Relaxed structures: Pm-3m BaSnO3(100) on Pm-3m CsPbBr3(100)

2 cells of BaSnO3(100) on 1 of CsPbBr3(100), with [01-1] along [010]; the film is strained by +0.8% and +0.8% in the plane and −0.3% along its normal. The learned potential PET-MAD placed the film on the substrate, for up to three pairs of terminations. DFT then relaxed up to 6 Å on each side of the interface, with the rest of the substrate held and the rest of the film rigid, and the same atoms of each slab alone.

The interface (10 Ba, 12 Br, 4 Cs, 30 O, 4 Pb and 10 Sn atoms), relaxed in r2SCAN+rVV10:
70
Lattice="5.8804 0 0 0 5.8804 0 0 0 56" pbc="T T F"
Br 2.912 2.928 7.399
Cs 5.874 5.877 8.049
Pb 2.93 2.939 10.294
Br 5.871 2.929 10.492
Br 2.921 5.877 10.489
Cs 0 0 13.368
Br 2.94 2.94 13.368
Br 2.94 0 16.308
Br 0 2.94 16.308
Pb 2.94 2.94 16.308
Cs 0 0 19.248
Br 2.94 2.94 19.248
Br 2.94 0 22.189
Br 0 2.94 22.189
Pb 2.94 2.94 22.189
Cs 0.018 0.015 24.797
Br 2.95 2.946 25.116
Br 2.96 0.013 27.453
Br 0.018 2.954 27.453
Pb 2.959 2.954 28.381
Sn 2.96 0.014 30.131
Sn 0.02 2.955 30.13
O 1.553 1.548 30.153
O 4.367 1.547 30.153
O 1.553 4.362 30.152
O 4.367 4.362 30.152
Ba 0.02 0.015 32.129
O 2.96 0.014 32.168
O 0.02 2.955 32.168
Ba 2.96 2.955 32.202
Sn 2.961 0.015 34.22
O 1.487 1.481 34.218
O 4.434 1.481 34.217
Sn 0.02 2.955 34.219
O 1.487 4.429 34.218
O 4.434 4.429 34.218
Ba 0.02 0.015 36.266
O 2.961 0.015 36.266
O 0.02 2.955 36.266
Ba 2.961 2.955 36.266
Sn 2.961 0.015 38.321
O 1.49 1.485 38.321
O 4.431 1.485 38.321
Sn 0.02 2.955 38.321
O 1.49 4.425 38.321
O 4.431 4.425 38.321
Ba 0.02 0.015 40.377
O 2.961 0.015 40.377
O 0.02 2.955 40.377
Ba 2.961 2.955 40.377
Sn 2.961 0.015 42.433
O 1.49 1.485 42.433
O 4.431 1.485 42.433
Sn 0.02 2.955 42.433
O 1.49 4.425 42.433
O 4.431 4.425 42.433
Ba 0.019 0.013 44.455
O 2.96 0.014 44.487
O 0.02 2.954 44.487
Ba 2.959 2.953 44.455
Sn 2.961 0.012 46.548
O 1.491 1.482 46.524
O 4.432 1.483 46.525
Sn 0.021 2.952 46.548
O 1.492 4.423 46.525
O 4.431 4.422 46.524
Ba 0.024 0.015 48.439
Ba 2.964 2.955 48.439
O 2.962 0.011 48.578
O 0.022 2.951 48.578

The strained slab of Pm-3m BaSnO3(100) alone (10 Ba, 30 O and 10 Sn atoms), relaxed in r2SCAN+rVV10:
50
Lattice="5.8804 0 0 0 5.8804 0 0 0 32" pbc="T T F"
Sn 2.963 0.018 6.799
O 1.493 1.488 6.793
O 4.434 1.488 6.793
Sn 0.023 2.958 6.799
O 1.493 4.428 6.793
O 4.433 4.428 6.793
Ba 0.023 0.018 8.765
O 2.963 0.018 8.81
O 0.023 2.958 8.81
Ba 2.963 2.958 8.765
Sn 2.963 0.018 10.863
O 1.493 1.488 10.856
O 4.433 1.488 10.856
Sn 0.023 2.959 10.863
O 1.493 4.429 10.856
O 4.433 4.429 10.856
Ba 0.022 0.019 12.907
O 2.963 0.019 12.907
O 0.022 2.96 12.907
Ba 2.963 2.96 12.907
Sn 2.963 0.019 14.963
O 1.492 1.489 14.963
O 4.433 1.489 14.963
Sn 0.022 2.96 14.963
O 1.492 4.43 14.963
O 4.433 4.43 14.963
Ba 0.022 0.019 17.019
O 2.963 0.019 17.019
O 0.022 2.96 17.019
Ba 2.963 2.96 17.019
Sn 2.963 0.019 19.075
O 1.492 1.489 19.075
O 4.433 1.489 19.075
Sn 0.022 2.96 19.075
O 1.492 4.43 19.075
O 4.433 4.43 19.075
Ba 0.021 0.017 21.096
O 2.962 0.018 21.128
O 0.022 2.958 21.128
Ba 2.961 2.957 21.096
Sn 2.963 0.017 23.19
O 1.493 1.486 23.166
O 4.434 1.488 23.167
Sn 0.023 2.957 23.19
O 1.494 4.428 23.167
O 4.433 4.427 23.166
Ba 0.026 0.019 25.081
Ba 2.966 2.959 25.081
O 2.964 0.015 25.22
O 0.024 2.956 25.22

The interface (10 Ba, 12 Br, 4 Cs, 30 O, 4 Pb and 10 Sn atoms), relaxed in r2SCAN+rVV10:
70
Lattice="5.8804 0 0 0 5.8804 0 0 0 56" pbc="T T F"
Br 2.912 2.928 7.107
Cs 5.874 5.877 7.758
Pb 2.93 2.939 10.003
Br 5.871 2.929 10.201
Br 2.921 5.877 10.198
Cs 0 0 13.077
Br 2.94 2.94 13.077
Br 2.94 0 16.017
Br 0 2.94 16.017
Pb 2.94 2.94 16.017
Cs 0 0 18.957
Br 2.94 2.94 18.957
Br 2.94 0 21.898
Br 0 2.94 21.898
Pb 2.94 2.94 21.898
Cs 0.018 0.007 24.643
Br 2.936 2.936 24.839
Br 2.949 0 27.311
Br 0.003 2.944 27.311
Pb 2.947 2.943 27.873
O 2.953 2.946 30.354
O 0.013 0.008 30.488
Ba 2.953 0.006 30.578
Ba 0.012 2.946 30.578
Sn 0.013 0.006 32.474
O 1.497 1.49 32.505
O 4.409 1.491 32.505
Sn 2.953 2.946 32.483
O 1.497 4.403 32.504
O 4.409 4.403 32.504
O 0.013 0.006 34.529
Ba 2.953 0.006 34.56
Ba 0.013 2.947 34.56
O 2.953 2.947 34.551
Sn 0.013 0.007 36.59
O 1.483 1.477 36.59
O 4.423 1.477 36.59
Sn 2.953 2.947 36.59
O 1.483 4.417 36.59
O 4.423 4.417 36.59
O 0.013 0.007 38.645
Ba 2.953 0.007 38.645
Ba 0.013 2.947 38.645
O 2.953 2.947 38.645
Sn 0.013 0.007 40.701
O 1.483 1.477 40.701
O 4.423 1.477 40.701
Sn 2.953 2.947 40.701
O 1.483 4.417 40.701
O 4.423 4.417 40.701
O 0.013 0.007 42.757
Ba 2.953 0.007 42.757
Ba 0.013 2.947 42.757
O 2.953 2.947 42.757
Sn 0.015 0.005 44.802
O 1.485 1.475 44.806
O 4.424 1.475 44.806
Sn 2.955 2.945 44.802
O 1.484 4.415 44.806
O 4.425 4.415 44.806
O 0.014 0.004 46.853
Ba 2.954 0.004 46.908
Ba 0.013 2.944 46.908
O 2.955 2.944 46.853
Sn 0.014 0.004 48.871
O 1.486 1.472 48.88
O 4.423 1.473 48.878
Sn 2.954 2.944 48.871
O 1.483 4.413 48.878
O 4.426 4.412 48.88

The strained slab of Pm-3m BaSnO3(100) alone (10 Ba, 30 O and 10 Sn atoms), relaxed in r2SCAN+rVV10:
50
Lattice="5.8804 0 0 0 5.8804 0 0 0 32" pbc="T T F"
O 0.014 0.008 6.784
O 2.954 2.948 6.784
Ba 2.954 0.009 6.93
Ba 0.013 2.949 6.93
Sn 0.014 0.008 8.811
O 1.484 1.478 8.842
O 4.424 1.478 8.842
Sn 2.954 2.949 8.811
O 1.484 4.419 8.842
O 4.424 4.419 8.842
O 0.013 0.009 10.879
Ba 2.954 0.009 10.902
Ba 0.013 2.949 10.902
O 2.954 2.949 10.879
Sn 0.013 0.01 12.928
O 1.483 1.48 12.928
O 4.424 1.48 12.928
Sn 2.954 2.95 12.928
O 1.483 4.42 12.928
O 4.424 4.42 12.928
O 0.013 0.01 14.983
Ba 2.954 0.01 14.983
Ba 0.013 2.95 14.983
O 2.954 2.95 14.983
Sn 0.013 0.01 17.039
O 1.483 1.48 17.039
O 4.424 1.48 17.039
Sn 2.954 2.95 17.039
O 1.483 4.42 17.039
O 4.424 4.42 17.039
O 0.013 0.01 19.095
Ba 2.954 0.01 19.095
Ba 0.013 2.95 19.095
O 2.954 2.95 19.095
Sn 0.015 0.008 21.141
O 1.486 1.478 21.144
O 4.424 1.478 21.145
Sn 2.956 2.948 21.141
O 1.484 4.418 21.145
O 4.426 4.418 21.144
O 0.015 0.007 23.192
Ba 2.954 0.007 23.247
Ba 0.014 2.947 23.247
O 2.955 2.947 23.192
Sn 0.015 0.007 25.209
O 1.486 1.475 25.218
O 4.423 1.476 25.216
Sn 2.955 2.947 25.209
O 1.483 4.416 25.216
O 4.427 4.415 25.218

The interface (10 Ba, 12 Br, 4 Cs, 30 O, 4 Pb and 10 Sn atoms), relaxed in r2SCAN+rVV10:
70
Lattice="5.8804 0 0 0 5.8804 0 0 0 56" pbc="T T F"
Pb 2.93 2.936 7.129
Br 5.873 2.933 7.495
Br 2.932 5.874 7.495
Br 2.932 2.935 9.958
Cs 5.879 5.877 9.977
Br 2.94 0 12.954
Br 0 2.94 12.954
Pb 2.94 2.94 12.954
Cs 0 0 15.895
Br 2.94 2.94 15.895
Br 2.94 0 18.835
Br 0 2.94 18.835
Pb 2.94 2.94 18.835
Cs 0 0 21.775
Br 2.94 2.94 21.775
Br 5.858 2.936 24.399
Pb 2.875 2.937 24.714
Br 3.036 5.877 24.684
Cs 0.31 5.877 27.342
Br 2.226 2.936 27.651
O 5.755 1.434 30.213
O 5.755 4.43 30.215
Sn 1.348 2.932 30.33
Sn 4.269 5.872 30.449
O 2.81 1.438 30.515
O 2.81 4.426 30.517
O 1.232 2.932 32.369
Ba 4.287 2.932 32.36
Ba 1.334 5.873 32.366
O 4.407 5.873 32.434
O 2.809 1.463 34.409
Sn 1.333 2.932 34.441
O 2.811 4.399 34.409
O 5.751 1.467 34.489
O 5.753 4.4 34.488
Sn 4.288 5.872 34.464
O 1.339 2.932 36.499
Ba 4.279 2.932 36.499
Ba 1.339 5.872 36.499
O 4.279 5.872 36.499
O 2.809 1.462 38.555
O 5.749 1.462 38.555
Sn 1.339 2.932 38.555
O 2.809 4.402 38.555
O 5.749 4.402 38.555
Sn 4.279 5.872 38.555
O 1.339 2.932 40.61
Ba 4.279 2.932 40.61
Ba 1.339 5.872 40.61
O 4.279 5.872 40.61
O 2.809 1.462 42.666
O 5.749 1.462 42.666
Sn 1.339 2.932 42.666
O 2.809 4.402 42.666
O 5.749 4.402 42.666
Sn 4.279 5.872 42.666
O 1.339 2.931 44.72
Ba 4.277 2.93 44.688
Ba 1.337 5.87 44.688
O 4.279 5.871 44.72
O 2.81 1.459 46.757
O 5.75 1.46 46.758
Sn 1.339 2.929 46.781
O 2.81 4.4 46.758
O 5.75 4.399 46.757
Sn 4.28 5.87 46.781
Ba 4.282 2.932 48.673
Ba 1.342 5.872 48.673
O 1.34 2.928 48.812
O 4.28 5.868 48.812
